Relaxed structures: Ni3Sn with Au on 9 of 18 Ni sites

The cell and atoms relaxed within their starting symmetry. The learned potential PET-MAD chose the sites of any additives.

The crystal (Au9Ni9Sn6), relaxed in r2SCAN:
24
Lattice="7.2772 -0.0351 0.074 0.6007 7.158 -0.1477 0.7071 0.4146 7.3207" pbc="T T T"
Sn 3.543 5.45 0.46
Au 6.848 1.845 0.649
Ni 5.866 6.699 0.604
Ni 2.097 3.149 0.673
Ni 4.692 3.286 1.309
Sn 7.04 4.441 1.544
Au 1.284 6.775 1.535
Au 3.158 1.032 1.916
Ni 4.841 5.709 2.718
Au 2.902 3.942 3.081
Sn 5.629 0.664 3.26
Au 0.839 2.021 3.292
Au 5.65 3.427 3.886
Au 7.794 5.406 3.993
Sn 3.05 6.564 4.441
Ni 3.563 1.742 4.518
Ni 5.351 6.904 5.479
Ni 3.978 4.423 5.638
Sn 1.716 3.181 5.662
Au 7.309 0.469 5.846
Au 6.538 4.72 6.321
Sn 4.896 2.127 6.67
Ni 1.896 5.565 6.682
Ni 2.541 0.907 6.788
